Relaxed structures from a DFT study of Hg on C's site in C (Fd-3m)

They can include metastable forms and reference structures, such as a clean host or a free molecule. Learned potentials proposed many of the starting structures, and made any amorphous part.

A periodic cell (C215Hg, net moment 2 μB), relaxed in HSE06:
216
Lattice="0 0 10.6793 0 -10.6793 0 10.6793 0 0" pbc="T T T"
C 4.01 -10.24 0.447
C 7.553 -10.246 0.446
C 5.788 -8.46 0.447
C 4.016 -6.674 0.444
C 7.561 -6.678 0.448
C 5.79 -4.893 0.447
C 9.34 -4.9 0.44
C 0.445 -3.099 0.438
C 4.045 -3.074 0.446
C 7.562 -3.111 0.444
C 2.228 -1.33 0.446
C 5.793 -1.328 0.445
C 9.338 -1.331 0.444
C 0.441 -10.243 0.45
C 2.221 -8.475 0.454
C 9.3 -8.503 0.452
C 0.253 -6.925 0.695
C 2.443 -4.685 0.654
C 3.117 -9.353 1.339
C 6.671 -9.349 1.339
C 4.897 -7.567 1.337
C 8.436 -7.576 1.347
C 6.675 -5.786 1.337
C 4.912 -3.997 1.342
C 8.455 -4.007 1.333
C 3.124 -2.208 1.342
C 6.677 -2.223 1.337
C 10.233 -2.222 1.334
C 1.335 -0.447 1.339
C 4.899 -0.445 1.338
C 8.449 -0.45 1.338
C 10.225 -9.37 1.351
C 1.308 -7.646 1.416
C 3.159 -5.77 1.382
C 10.187 -5.822 1.396
C 1.353 -3.96 1.38
C 2.226 -10.243 2.234
C 5.784 -10.235 2.227
C 9.337 -10.247 2.232
C 4.004 -8.456 2.227
C 7.556 -8.462 2.232
C 2.221 -6.684 2.245
C 5.788 -6.676 2.23
C 0.445 -4.902 2.241
C 7.562 -4.896 2.229
C 5.792 -3.111 2.229
C 9.346 -3.117 2.222
C 0.444 -1.333 2.229
C 4.011 -1.329 2.23
C 7.564 -1.337 2.226
C 0.446 -8.517 2.288
C 9.3 -6.681 2.273
C 4.045 -4.893 2.266
C 2.229 -3.076 2.264
C 1.332 -9.378 3.148
C 4.895 -9.346 3.116
C 8.45 -9.349 3.12
C 3.117 -7.569 3.123
C 6.671 -7.569 3.12
C 10.225 -7.581 3.14
C 1.335 -5.789 3.126
C 4.914 -5.785 3.134
C 8.431 -5.79 3.138
C 3.124 -3.998 3.132
C 6.677 -4.003 3.116
C 10.233 -4.006 3.118
C 1.336 -2.207 3.133
C 4.898 -2.223 3.117
C 8.454 -2.226 3.113
C 10.23 -0.45 3.12
C 3.119 -0.445 3.119
C 6.674 -0.446 3.116
C 0.444 -10.249 4.019
C 4.007 -10.235 4.005
C 7.562 -10.236 4.007
C 2.226 -8.464 4.013
C 5.784 -8.457 4.006
C 9.337 -8.462 4.017
C 0.441 -6.68 4.013
C 4.011 -6.677 4.01
C 7.553 -6.676 4.016
C 2.228 -4.893 4.01
C 5.793 -4.895 4.012
C 9.338 -4.895 4.008
C 0.444 -3.11 4.007
C 4.011 -3.11 4.011
C 7.564 -3.114 4.002
C 2.226 -1.327 4.013
C 5.786 -1.334 4.005
C 9.342 -1.337 4.003
C 3.119 -9.349 4.895
C 6.674 -9.346 4.896
C 10.23 -9.35 4.9
C 1.335 -7.569 4.897
C 4.899 -7.568 4.894
C 8.449 -7.568 4.899
C 3.119 -5.785 4.895
C 6.672 -5.785 4.895
C 10.231 -5.785 4.895
C 1.335 -4.001 4.892
C 4.899 -4.002 4.895
C 8.449 -4.001 4.89
C 3.119 -2.221 4.894
C 6.674 -2.224 4.893
C 10.231 -2.22 4.889
C 1.334 -0.445 4.895
C 4.896 -0.445 4.895
C 8.452 -0.445 4.895
C 2.226 -10.242 5.777
C 5.786 -10.235 5.784
C 9.342 -10.233 5.786
C 0.444 -8.459 5.783
C 4.011 -8.46 5.778
C 7.564 -8.456 5.787
C 2.228 -6.676 5.779
C 5.793 -6.675 5.777
C 9.338 -6.674 5.781
C 0.441 -4.889 5.776
C 4.011 -4.892 5.779
C 7.553 -4.893 5.774
C 2.226 -3.106 5.776
C 5.784 -3.112 5.784
C 9.337 -3.107 5.773
C 0.444 -1.32 5.77
C 4.007 -1.334 5.784
C 7.562 -1.333 5.783
C 10.225 -3.989 6.649
C 1.332 -2.192 6.641
C 1.336 -9.363 6.656
C 4.898 -9.346 6.673
C 8.454 -9.343 6.676
C 3.124 -7.572 6.658
C 6.677 -7.566 6.673
C 10.233 -7.564 6.671
C 1.335 -5.781 6.663
C 4.914 -5.785 6.655
C 8.432 -5.78 6.651
C 3.117 -4.001 6.666
C 6.671 -4.001 6.67
C 4.895 -2.223 6.673
C 8.451 -2.22 6.67
C 3.119 -0.445 6.67
C 6.674 -0.444 6.673
C 10.231 -0.44 6.669
C 2.229 -8.494 7.525
C 0.445 -6.667 7.548
C 4.045 -6.676 7.523
C 2.221 -4.885 7.544
C 9.301 -4.888 7.516
C 0.446 -3.052 7.502
C 0.444 -10.236 7.56
C 4.011 -10.24 7.559
C 7.564 -10.232 7.563
C 5.792 -8.459 7.56
C 9.346 -8.452 7.567
C 7.562 -6.673 7.561
C 5.788 -4.893 7.559
C 4.005 -3.113 7.562
C 7.556 -3.108 7.557
C 2.226 -1.326 7.555
C 5.784 -1.334 7.562
C 9.337 -1.323 7.557
C 3.123 -9.361 8.447
C 1.353 -7.61 8.409
C 4.912 -7.572 8.447
C 3.159 -5.799 8.406
C 10.188 -5.748 8.393
C 8.436 -3.993 8.443
C 1.309 -3.924 8.373
C 10.225 -2.2 8.438
C 6.677 -9.346 8.453
C 10.233 -9.348 8.455
C 8.455 -7.563 8.456
C 6.675 -5.784 8.452
C 4.897 -4.003 8.452
C 3.117 -2.216 8.45
C 6.671 -2.22 8.45
C 1.335 -0.443 8.45
C 4.899 -0.445 8.451
C 8.449 -0.441 8.451
C 2.443 -6.884 9.134
C 0.254 -4.645 9.094
C 2.228 -10.24 9.343
C 5.793 -10.242 9.344
C 9.338 -10.238 9.345
C 4.045 -8.495 9.343
C 7.562 -8.458 9.346
C 5.79 -6.677 9.342
C 9.34 -6.67 9.35
C 4.017 -4.895 9.345
C 7.561 -4.891 9.341
C 2.221 -3.094 9.335
C 5.788 -3.11 9.343
C 9.301 -3.067 9.338
C 0.441 -1.326 9.339
C 4.011 -1.329 9.342
C 7.553 -1.324 9.343
C 0.445 -8.47 9.352
C 1.335 -9.356 10.238
C 4.914 -9.364 10.234
C 8.431 -9.368 10.239
C 3.159 -7.612 10.22
C 6.675 -7.567 10.235
Hg 1.266 -5.785 10.235
C 4.902 -5.785 10.234
C 8.451 -5.785 10.234
C 3.159 -3.957 10.248
C 6.675 -4.002 10.233
C 10.188 -3.944 10.198
C 1.335 -2.214 10.23
C 4.914 -2.205 10.234
C 8.432 -2.202 10.23
C 3.119 -0.445 10.234
C 6.672 -0.445 10.234
C 10.231 -0.445 10.234
C 10.187 -7.626 10.271

A periodic cell (C215Hg, charge +1, net moment 3 μB), relaxed in HSE06:
216
Lattice="0 0 10.6793 0 -10.6793 0 10.6793 0 0" pbc="T T T"
C 4.007 -10.234 0.445
C 7.563 -10.236 0.447
C 2.226 -8.46 0.449
C 5.784 -8.457 0.445
C 4.01 -6.675 0.449
C 9.339 -4.894 0.449
C 0.444 -3.109 0.449
C 7.565 -3.113 0.445
C 5.786 -1.333 0.447
C 9.342 -1.335 0.445
C 0.444 -10.244 0.454
C 9.338 -8.461 0.454
C 0.442 -6.678 0.452
C 7.555 -6.676 0.454
C 2.228 -4.891 0.452
C 5.794 -4.893 0.454
C 4.012 -3.108 0.454
C 2.226 -1.325 0.454
C 3.118 -9.349 1.332
C 6.675 -9.346 1.335
C 10.231 -9.349 1.338
C 1.335 -7.568 1.335
C 4.899 -7.568 1.332
C 8.45 -7.568 1.338
C 3.119 -5.785 1.335
C 6.675 -5.785 1.335
C 10.231 -5.785 1.335
C 1.335 -4.001 1.335
C 4.899 -4.001 1.338
C 8.45 -4.001 1.332
C 3.118 -2.22 1.338
C 6.675 -2.223 1.335
C 10.231 -2.22 1.332
C 1.335 -0.445 1.335
C 4.897 -0.445 1.335
C 8.453 -0.445 1.335
C 2.226 -10.244 2.215
C 5.786 -10.236 2.223
C 9.342 -10.234 2.225
C 0.444 -8.46 2.22
C 4.012 -8.461 2.215
C 7.565 -8.457 2.225
C 2.228 -6.678 2.218
C 5.794 -6.676 2.215
C 9.339 -6.675 2.22
C 0.442 -4.891 2.218
C 4.01 -4.894 2.22
C 7.555 -4.893 2.215
C 2.226 -3.109 2.22
C 5.784 -3.113 2.225
C 9.338 -3.108 2.215
C 0.444 -1.325 2.215
C 4.007 -1.335 2.225
C 7.563 -1.333 2.223
C 1.336 -9.366 3.093
C 4.899 -9.348 3.111
C 8.454 -9.345 3.114
C 3.125 -7.575 3.094
C 6.677 -7.568 3.11
C 10.232 -7.567 3.11
C 1.335 -5.785 3.103
C 4.916 -5.786 3.093
C 8.433 -5.784 3.093
C 3.117 -4.003 3.11
C 6.672 -4.001 3.11
C 10.224 -3.994 3.094
C 1.334 -2.203 3.093
C 4.895 -2.224 3.114
C 8.451 -2.221 3.111
C 3.118 -0.448 3.11
C 6.675 -0.445 3.113
C 10.231 -0.442 3.11
C 0.444 -10.239 3.999
C 4.012 -10.244 3.998
C 7.565 -10.234 4.002
C 2.232 -8.5 3.959
C 5.794 -8.461 3.998
C 9.344 -8.455 4.005
C 0.447 -6.673 3.987
C 4.05 -6.682 3.959
C 7.56 -6.675 3.999
C 2.223 -4.896 3.987
C 5.789 -4.894 3.999
C 9.299 -4.888 3.959
C 0.438 -3.069 3.959
C 4.005 -3.115 4.005
C 7.555 -3.108 3.998
C 2.226 -1.331 3.999
C 5.784 -1.335 4.002
C 9.338 -1.326 3.998
C 1.353 -7.618 4.841
C 3.168 -5.803 4.841
C 10.181 -5.766 4.841
C 1.317 -3.952 4.841
C 3.125 -9.365 4.884
C 6.677 -9.349 4.891
C 10.232 -9.349 4.892
C 4.915 -7.575 4.884
C 8.45 -7.567 4.892
C 6.675 -5.785 4.891
C 4.9 -4.003 4.892
C 8.434 -3.994 4.884
C 3.117 -2.22 4.892
C 6.672 -2.22 4.891
C 10.224 -2.204 4.884
C 1.335 -0.445 4.891
C 4.899 -0.448 4.891
C 8.45 -0.442 4.891
C 2.452 -6.902 5.557
C 0.218 -4.667 5.557
C 2.228 -10.241 5.781
C 5.794 -10.244 5.783
C 9.339 -10.239 5.784
C 0.447 -8.472 5.786
C 4.05 -8.5 5.778
C 7.56 -8.46 5.784
C 5.792 -6.678 5.781
C 9.327 -6.673 5.786
C 4.022 -4.896 5.786
C 7.558 -4.891 5.781
C 2.223 -3.098 5.786
C 5.789 -3.109 5.784
C 9.299 -3.069 5.778
C 0.442 -1.328 5.781
C 4.01 -1.331 5.784
C 7.555 -1.325 5.783
C 1.335 -9.356 6.674
C 4.916 -9.366 6.673
C 8.433 -9.366 6.676
C 3.168 -7.618 6.656
C 6.675 -7.568 6.675
C 10.181 -7.618 6.693
Hg 1.335 -5.785 6.675
C 4.906 -5.785 6.675
C 8.443 -5.785 6.674
C 3.168 -3.952 6.693
C 6.675 -4.001 6.675
C 10.181 -3.952 6.656
C 1.335 -2.214 6.675
C 4.916 -2.203 6.676
C 8.433 -2.203 6.673
C 3.119 -0.445 6.675
C 6.675 -0.445 6.674
C 10.231 -0.445 6.675
C 0.442 -10.241 7.568
C 4.01 -10.239 7.565
C 7.555 -10.244 7.566
C 2.223 -8.472 7.563
C 5.789 -8.46 7.565
C 9.299 -8.5 7.571
C 4.022 -6.673 7.563
C 7.558 -6.678 7.568
C 5.792 -4.891 7.568
C 9.327 -4.896 7.563
C 0.447 -3.097 7.563
C 4.05 -3.069 7.571
C 7.56 -3.109 7.565
C 2.228 -1.328 7.568
C 5.794 -1.325 7.566
C 9.339 -1.331 7.565
C 0.218 -6.902 7.792
C 2.452 -4.667 7.792
C 10.224 -9.365 8.465
C 3.117 -9.349 8.457
C 6.672 -9.349 8.458
C 1.317 -7.618 8.508
C 4.9 -7.567 8.457
C 8.434 -7.575 8.465
C 3.168 -5.766 8.508
C 6.675 -5.785 8.458
C 10.181 -5.803 8.508
C 1.353 -3.952 8.508
C 4.915 -3.994 8.465
C 8.45 -4.003 8.457
C 3.125 -2.204 8.465
C 6.677 -2.22 8.458
C 10.232 -2.22 8.457
C 1.335 -0.445 8.458
C 4.899 -0.442 8.458
C 8.45 -0.448 8.458
C 2.226 -10.239 9.35
C 5.784 -10.234 9.347
C 4.005 -8.455 9.344
C 5.789 -6.675 9.35
C 7.56 -4.894 9.35
C 9.344 -3.115 9.344
C 0.444 -1.331 9.35
C 7.565 -1.335 9.347
C 9.338 -10.244 9.351
C 0.438 -8.5 9.39
C 7.555 -8.461 9.351
C 2.223 -6.673 9.362
C 9.299 -6.682 9.39
C 0.447 -4.896 9.362
C 4.05 -4.888 9.39
C 2.232 -3.069 9.39
C 5.794 -3.108 9.351
C 4.012 -1.326 9.351
C 4.895 -9.345 10.235
C 8.451 -9.348 10.238
C 3.117 -7.567 10.239
C 6.672 -7.568 10.239
C 1.335 -5.785 10.246
C 6.677 -4.001 10.239
C 10.232 -4.003 10.239
C 4.899 -2.221 10.238
C 8.454 -2.224 10.235
C 3.118 -0.442 10.239
C 6.675 -0.445 10.236
C 10.231 -0.448 10.239
C 1.334 -9.366 10.256
C 10.224 -7.575 10.255
C 4.916 -5.784 10.256
C 8.433 -5.786 10.256
C 3.125 -3.994 10.255
C 1.336 -2.203 10.256

A periodic cell (C215Hg, charge -2), relaxed in HSE06:
216
Lattice="0 0 10.6793 0 -10.6793 0 10.6793 0 0" pbc="T T T"
C 4.229 -6.899 0.221
C 2.001 -4.671 0.221
C 0.439 -10.239 0.444
C 4.007 -10.239 0.442
C 7.576 -10.246 0.445
C 2.226 -8.464 0.446
C 5.832 -8.502 0.448
C 9.34 -8.46 0.444
C 0.436 -6.673 0.446
C 7.569 -6.677 0.442
C 5.794 -4.896 0.446
C 9.34 -4.892 0.442
C 0.398 -3.067 0.448
C 4.003 -3.106 0.446
C 7.569 -3.109 0.444
C 2.222 -1.33 0.442
C 5.791 -1.331 0.444
C 9.333 -1.323 0.445
C 6.701 -9.371 1.331
C 10.208 -9.371 1.339
C 3.115 -9.349 1.335
C 4.948 -7.618 1.299
C 8.455 -7.567 1.335
Hg 3.115 -5.785 1.335
C 6.68 -5.785 1.335
C 10.229 -5.785 1.335
C 1.282 -3.952 1.299
C 8.455 -4.002 1.335
C 3.115 -2.22 1.335
C 6.701 -2.199 1.339
C 10.208 -2.199 1.331
C 1.332 -0.445 1.335
C 4.897 -0.445 1.335
C 8.455 -0.445 1.335
C 1.282 -7.618 1.37
C 4.948 -3.952 1.37
C 2.222 -10.239 2.227
C 5.791 -10.239 2.225
C 9.333 -10.246 2.224
C 0.397 -8.502 2.221
C 4.003 -8.464 2.223
C 7.569 -8.46 2.225
C 5.794 -6.673 2.223
C 9.34 -6.677 2.227
C 0.436 -4.896 2.223
C 7.569 -4.892 2.227
C 2.227 -3.106 2.223
C 5.832 -3.067 2.221
C 9.34 -3.109 2.225
C 0.439 -1.331 2.225
C 4.008 -1.33 2.227
C 7.576 -1.323 2.224
C 2.001 -6.899 2.449
C 4.229 -4.671 2.449
C 1.326 -9.363 3.124
C 4.894 -9.347 3.114
C 8.452 -9.348 3.118
C 6.677 -7.563 3.114
C 10.216 -7.574 3.124
C 8.455 -5.785 3.117
C 6.694 -3.996 3.124
C 10.232 -4.006 3.114
C 1.336 -2.223 3.114
C 4.904 -2.206 3.124
C 8.457 -2.221 3.118
C 3.115 -0.445 3.117
C 6.679 -0.443 3.118
C 10.231 -0.448 3.118
C 3.079 -7.618 3.168
C 1.282 -5.82 3.168
C 4.948 -5.749 3.168
C 3.151 -3.952 3.168
C 0.44 -10.242 4.01
C 4.005 -10.239 4.011
C 7.564 -10.234 4.006
C 5.783 -8.453 4.003
C 9.337 -8.46 4.01
C 4.003 -6.673 4.014
C 7.569 -6.675 4.011
C 2.227 -4.896 4.014
C 9.34 -4.894 4.011
C 0.447 -3.116 4.003
C 7.573 -3.11 4.01
C 2.224 -1.331 4.011
C 5.79 -1.327 4.01
C 9.345 -1.336 4.006
C 2.228 -8.502 4.052
C 0.398 -6.671 4.052
C 5.832 -4.898 4.052
C 4.002 -3.067 4.052
C 3.111 -9.371 4.921
C 6.674 -9.344 4.894
C 10.232 -9.347 4.897
C 1.326 -7.574 4.913
C 4.894 -7.563 4.897
C 8.452 -7.568 4.899
C 3.115 -5.785 4.9
C 6.701 -5.781 4.921
C 10.208 -5.789 4.921
C 1.336 -4.006 4.897
C 4.904 -3.996 4.913
C 8.457 -4.002 4.899
C 3.119 -2.199 4.921
C 6.677 -2.222 4.897
C 10.235 -2.226 4.894
C 1.332 -0.448 4.899
C 4.898 -0.443 4.899
C 8.455 -0.445 4.896
C 2.225 -10.246 5.796
C 5.786 -10.234 5.784
C 9.343 -10.235 5.786
C 0.44 -8.46 5.792
C 4.005 -8.46 5.789
C 7.564 -8.456 5.784
C 2.222 -6.677 5.789
C 5.791 -6.675 5.789
C 9.333 -6.674 5.796
C 0.439 -4.894 5.789
C 4.008 -4.892 5.789
C 7.576 -4.895 5.796
C 2.224 -3.109 5.789
C 5.79 -3.11 5.792
C 9.345 -3.114 5.784
C 0.444 -1.336 5.784
C 4.004 -1.323 5.796
C 7.566 -1.334 5.786
C 1.332 -9.348 6.677
C 4.898 -9.348 6.672
C 8.455 -9.346 6.674
C 3.115 -7.567 6.675
C 6.679 -7.568 6.672
C 10.231 -7.568 6.677
C 1.332 -5.785 6.674
C 4.897 -5.785 6.675
C 8.455 -5.785 6.674
C 3.115 -4.002 6.674
C 6.679 -4.002 6.677
C 10.231 -4.002 6.672
C 1.332 -2.221 6.672
C 4.898 -2.221 6.677
C 8.455 -2.224 6.674
C 3.115 -0.445 6.675
C 6.676 -0.445 6.675
C 10.233 -0.445 6.674
C 0.444 -10.234 7.565
C 4.004 -10.246 7.553
C 7.566 -10.235 7.563
C 2.224 -8.46 7.56
C 5.79 -8.46 7.557
C 9.345 -8.456 7.565
C 0.439 -6.675 7.56
C 4.007 -6.677 7.56
C 7.576 -6.674 7.553
C 2.222 -4.892 7.56
C 5.791 -4.894 7.56
C 9.333 -4.895 7.553
C 0.44 -3.11 7.557
C 4.005 -3.109 7.56
C 7.564 -3.114 7.565
C 2.225 -1.323 7.553
C 5.786 -1.336 7.565
C 9.343 -1.334 7.563
C 3.119 -9.371 8.428
C 4.904 -7.574 8.436
C 3.115 -5.785 8.449
C 6.701 -5.789 8.428
C 10.208 -5.781 8.428
C 1.326 -3.996 8.436
C 3.111 -2.199 8.428
C 6.677 -9.347 8.452
C 10.235 -9.344 8.455
C 1.336 -7.563 8.452
C 8.457 -7.568 8.45
C 4.894 -4.006 8.452
C 8.452 -4.002 8.45
C 6.674 -2.226 8.455
C 10.232 -2.222 8.452
C 1.332 -0.443 8.45
C 4.898 -0.448 8.45
C 8.455 -0.445 8.453
C 2.224 -10.239 9.338
C 5.79 -10.242 9.339
C 9.345 -10.234 9.343
C 0.447 -8.453 9.346
C 4.002 -8.502 9.297
C 7.572 -8.459 9.339
C 2.226 -6.673 9.335
C 5.832 -6.671 9.297
C 9.34 -6.675 9.338
C 0.398 -4.898 9.297
C 4.003 -4.896 9.335
C 7.569 -4.894 9.338
C 2.228 -3.067 9.297
C 5.783 -3.116 9.346
C 9.337 -3.11 9.339
C 0.44 -1.327 9.339
C 4.005 -1.331 9.338
C 7.564 -1.336 9.343
C 4.904 -9.363 10.225
C 1.336 -9.347 10.235
C 8.457 -9.348 10.231
C 3.151 -7.618 10.181
C 6.693 -7.574 10.225
C 10.232 -7.563 10.235
C 4.948 -5.82 10.181
C 8.455 -5.785 10.232
C 1.282 -5.749 10.181
C 3.079 -3.952 10.181
C 6.677 -4.006 10.235
C 10.216 -3.996 10.225
C 1.326 -2.206 10.225
C 4.894 -2.223 10.235
C 8.452 -2.221 10.231
C 3.115 -0.445 10.232
C 6.679 -0.448 10.231
C 10.231 -0.443 10.231

A periodic cell (C215Hg, charge -1, net moment 1 μB), relaxed in HSE06:
216
Lattice="0 0 10.6793 0 -10.6793 0 10.6793 0 0" pbc="T T T"
C 4.218 -6.927 0.232
C 1.972 -4.682 0.232
C 0.44 -10.238 0.443
C 4.008 -10.243 0.441
C 7.577 -10.248 0.445
C 2.231 -8.469 0.439
C 5.837 -8.51 0.447
C 9.341 -8.459 0.443
C 0.43 -6.669 0.439
C 7.569 -6.679 0.443
C 9.336 -4.891 0.441
C 0.39 -3.063 0.447
C 7.566 -3.111 0.446
C 2.221 -1.331 0.443
C 5.789 -1.334 0.446
C 9.331 -1.323 0.445
C 5.792 -4.901 0.452
C 3.998 -3.108 0.452
C 3.117 -9.353 1.333
C 6.703 -9.374 1.332
C 10.216 -9.363 1.335
C 1.294 -7.605 1.349
C 4.956 -7.632 1.301
C 8.455 -7.568 1.335
Hg 3.147 -5.753 1.303
C 6.68 -5.788 1.338
C 10.226 -5.783 1.333
C 8.452 -4.002 1.336
C 1.267 -3.944 1.301
C 3.112 -2.219 1.338
C 6.696 -2.203 1.341
C 10.205 -2.196 1.332
C 1.332 -0.445 1.335
C 4.898 -0.447 1.336
C 8.456 -0.444 1.334
C 4.942 -3.957 1.375
C 2.224 -10.239 2.226
C 5.792 -10.241 2.226
C 9.338 -10.241 2.225
C 0.408 -8.492 2.223
C 4.011 -8.469 2.219
C 7.571 -8.461 2.226
C 5.797 -6.676 2.226
C 9.34 -6.676 2.226
C 0.43 -4.889 2.219
C 7.569 -4.893 2.229
C 2.224 -3.103 2.226
C 5.827 -3.073 2.229
C 9.338 -3.107 2.226
C 0.438 -1.329 2.226
C 4.007 -1.331 2.229
C 7.575 -1.324 2.226
C 2.02 -6.88 2.43
C 4.218 -4.682 2.477
C 1.329 -9.359 3.121
C 4.897 -9.349 3.115
C 8.455 -9.347 3.117
C 6.68 -7.565 3.115
C 10.22 -7.571 3.121
C 8.455 -5.784 3.118
C 6.694 -3.997 3.128
C 10.23 -4.003 3.115
C 1.334 -2.22 3.115
C 4.903 -2.206 3.128
C 8.457 -2.22 3.119
C 3.115 -0.444 3.118
C 6.679 -0.443 3.119
C 10.232 -0.445 3.117
C 3.101 -7.605 3.156
C 1.294 -5.798 3.156
C 4.956 -5.751 3.182
C 3.148 -3.944 3.182
C 0.441 -10.239 4.009
C 4.007 -10.238 4.01
C 7.566 -10.233 4.006
C 2.226 -8.492 4.042
C 5.786 -8.454 4.004
C 9.34 -8.459 4.009
C 0.408 -6.673 4.042
C 4.011 -6.669 4.019
C 7.571 -6.675 4.012
C 2.231 -4.889 4.019
C 9.341 -4.892 4.01
C 0.446 -3.114 4.004
C 7.573 -3.109 4.012
C 2.224 -1.329 4.012
C 5.79 -1.327 4.012
C 9.346 -1.334 4.006
C 5.837 -4.897 4.06
C 4.003 -3.063 4.06
C 3.115 -9.363 4.913
C 6.676 -9.344 4.895
C 10.233 -9.346 4.896
C 1.329 -7.571 4.909
C 4.897 -7.565 4.899
C 8.455 -7.567 4.897
C 3.117 -5.783 4.903
C 6.703 -5.781 4.924
C 10.216 -5.785 4.913
C 1.335 -4.003 4.899
C 4.906 -3.994 4.919
C 8.457 -4.001 4.9
C 3.118 -2.196 4.924
C 6.678 -2.222 4.9
C 10.235 -2.224 4.895
C 1.332 -0.445 4.897
C 4.898 -0.442 4.9
C 8.455 -0.445 4.896
C 2.225 -10.241 5.792
C 5.787 -10.234 5.784
C 9.344 -10.235 5.785
C 0.441 -8.459 5.79
C 4.007 -8.459 5.788
C 7.566 -8.456 5.784
C 2.224 -6.676 5.789
C 5.792 -6.675 5.791
C 9.338 -6.675 5.792
C 0.44 -4.892 5.788
C 4.008 -4.891 5.793
C 7.577 -4.895 5.798
C 2.224 -3.107 5.791
C 5.79 -3.11 5.796
C 9.345 -3.112 5.784
C 0.443 -1.334 5.784
C 4.005 -1.323 5.798
C 7.566 -1.334 5.787
C 1.332 -9.347 6.674
C 4.898 -9.35 6.672
C 8.455 -9.346 6.674
C 3.115 -7.568 6.674
C 6.679 -7.569 6.672
C 10.232 -7.567 6.674
C 1.332 -5.784 6.674
C 4.898 -5.786 6.677
C 8.456 -5.784 6.673
C 3.114 -4.002 6.677
C 6.678 -4.002 6.68
C 10.229 -4.001 6.672
C 1.331 -2.22 6.672
C 4.897 -2.221 6.68
C 8.454 -2.224 6.675
C 3.115 -0.444 6.673
C 6.676 -0.446 6.675
C 10.233 -0.445 6.674
C 0.443 -10.233 7.563
C 4.005 -10.248 7.552
C 7.566 -10.236 7.563
C 2.224 -8.461 7.558
C 5.79 -8.462 7.556
C 9.346 -8.456 7.563
C 0.438 -6.675 7.558
C 4.007 -6.679 7.56
C 7.575 -6.676 7.554
C 2.221 -4.893 7.56
C 5.789 -4.896 7.563
C 9.331 -4.895 7.552
C 0.438 -3.109 7.556
C 4.004 -3.111 7.563
C 7.562 -3.114 7.567
C 2.224 -1.324 7.554
C 5.786 -1.337 7.567
C 9.342 -1.334 7.563
C 3.118 -9.374 8.426
C 1.334 -7.565 8.449
C 4.903 -7.578 8.435
C 8.457 -7.569 8.45
C 3.112 -5.788 8.449
C 6.696 -5.79 8.433
C 10.205 -5.781 8.426
C 1.321 -3.997 8.435
C 3.109 -2.203 8.433
C 1.331 -0.443 8.45
C 6.678 -9.35 8.452
C 10.235 -9.344 8.453
C 4.892 -4.008 8.456
C 8.449 -4.002 8.451
C 6.672 -2.227 8.457
C 10.229 -2.222 8.452
C 4.897 -0.45 8.451
C 8.454 -0.446 8.453
C 2.224 -10.241 9.337
C 5.79 -10.246 9.339
C 9.345 -10.234 9.342
C 0.446 -8.454 9.343
C 4.003 -8.51 9.292
C 7.573 -8.462 9.339
C 2.224 -6.676 9.332
C 5.827 -6.679 9.302
C 9.338 -6.675 9.337
C 0.39 -4.897 9.292
C 3.998 -4.901 9.337
C 7.566 -4.896 9.34
C 2.22 -3.073 9.302
C 5.781 -3.119 9.348
C 9.333 -3.11 9.339
C 0.438 -1.327 9.339
C 4.004 -1.334 9.34
C 7.562 -1.337 9.343
C 4.906 -9.369 10.223
C 1.335 -9.349 10.232
C 8.458 -9.35 10.231
C 3.148 -7.632 10.173
C 6.694 -7.578 10.226
C 10.23 -7.565 10.232
C 1.267 -5.751 10.173
C 4.942 -5.825 10.187
C 8.452 -5.786 10.232
C 3.075 -3.957 10.187
C 6.673 -4.008 10.237
C 10.21 -3.994 10.223
C 1.321 -2.206 10.226
C 4.892 -2.226 10.237
C 8.449 -2.221 10.232
C 6.678 -0.45 10.232
C 3.114 -0.447 10.232
C 10.229 -0.442 10.231
